Relaxed point defects in MgSb2O6 (P42/mnm)

Each is one defect in a periodic cell, named by the atoms that it adds and removes. Nearby atoms may have rearranged, and its site needn't be the most stable one. Unless it was free, the lattice is the bulk crystal's, which may come from another functional.

One O vacancy (Mg10O59Sb20), relaxed in r2SCAN:
89
Lattice="4.6679 0 9.2642 -9.3357 -4.6679 0 23.3393 0 0" pbc="T T T"
Mg 4.679 -4.665 0
O 10.773 -3.226 0.005
O 7.908 -1.444 0.002
O 12.55 -1.441 0.006
Mg 18.639 -0.044 0.015
O 17.181 -1.506 0.076
Sb 2.352 -2.332 1.543
O -5.557 -3.773 1.595
O -0.914 -3.729 1.593
O 3.747 -3.731 1.586
O 8.422 -3.742 1.599
O 13.08 -3.721 1.567
Sb 16.228 -2.456 1.617
Sb -2.322 -2.325 1.556
Sb 7.022 -2.338 1.555
Sb 11.655 -2.327 1.557
O 0.952 -0.92 1.565
O 5.624 -0.932 1.587
O 10.262 -0.915 1.592
O 14.905 -0.908 1.598
O 19.614 -0.925 1.6
O -3.234 -3.254 3.046
O 6.085 -3.253 3.044
O 10.747 -3.265 3.044
O 1.417 -3.248 3.034
O 3.276 -1.409 3.034
O 7.943 -1.402 3.041
O 12.593 -1.402 3.037
O 21.965 -1.382 3.035
Sb 0.008 -4.656 3.079
Sb 4.671 -4.657 3.07
Sb 14.028 -4.644 3.051
O 17.263 -1.419 3.057
Sb 4.698 -0.005 3.067
Sb 18.669 -0.013 3.084
O -0.873 -3.768 4.632
O 3.8 -3.784 4.632
O 8.461 -3.781 4.644
O 17.765 -3.784 4.607
O 13.157 -3.744 4.626
Mg 2.354 -2.331 4.625
Mg 7.018 -2.329 4.63
Mg 11.675 -2.32 4.628
Mg 21.026 -2.319 4.639
O 5.564 -0.877 4.63
O 10.233 -0.875 4.63
O 14.892 -0.921 4.612
O 19.573 -0.882 4.643
O 0.931 -0.847 4.623
Mg 16.453 -2.228 4.702
Sb -4.663 -4.654 6.176
Sb 0.012 -4.659 6.185
Sb 14.025 -4.653 6.188
Sb 9.367 -4.647 6.197
O 6.097 -3.274 6.215
O -3.257 -3.246 6.22
O 1.419 -3.248 6.217
O 10.772 -3.247 6.221
O 15.432 -3.236 6.211
O 3.268 -1.4 6.218
O 7.939 -1.4 6.219
O 12.613 -1.406 6.224
O 21.953 -1.396 6.232
Sb 14.021 -0.006 6.182
O 17.295 -1.384 6.275
O 5.591 -0.941 7.647
O -0.907 -3.735 7.665
O 3.755 -3.738 7.66
O 8.434 -3.721 7.674
O 13.092 -3.742 7.676
O 17.733 -3.749 7.659
Sb 2.347 -2.33 7.706
Sb 7.013 -2.329 7.702
Sb 11.689 -2.326 7.715
Sb 16.337 -2.336 7.73
Sb 21.017 -2.33 7.73
O 10.281 -0.919 7.666
O 14.937 -0.925 7.672
O 19.625 -0.904 7.676
O 24.275 -0.92 7.674
O 20.086 -3.26 9.195
Mg 4.664 -0.012 9.234
Mg 0.018 -4.665 9.259
Mg 4.674 -4.655 9.261
O 1.464 -3.215 9.262
O 6.126 -3.216 9.255
O 10.802 -3.218 9.263
O 3.232 -1.446 9.262
O 7.9 -1.442 9.252
